Relaxed structures: AuSn with Cu on 3 of 10 Au sites

The cell and atoms relaxed within their starting symmetry. The learned potential PET-MAD chose the sites of any additives.

The crystal (Au7Cu3Sn10), relaxed in r2SCAN:
{"group": "P-1", "cell": {"a": 6.895, "b": 7.453, "c": 9.203, "alpha": 66.26, "beta": 88.62, "gamma": 89.81}, "sites": [["Au", "1a", 0, 0, 0], ["Au", "2i", 0.099, 0.2998, 0.4006], ["Au", "2i", 0.2104, 0.6035, 0.8086], ["Au", "2i", 0.4083, 0.197, 0.6112], ["Cu", "1e", 0.5, 0.5, 0], ["Cu", "2i", 0.2946, 0.9014, 0.1994], ["Sn", "2i", 0.0444, 0.3126, 0.7035], ["Sn", "2i", 0.1621, 0.2777, 0.1018], ["Sn", "2i", 0.2511, 0.9162, 0.4964], ["Sn", "2i", 0.3688, 0.8775, 0.9141], ["Sn", "2i", 0.4421, 0.5244, 0.2893]]}
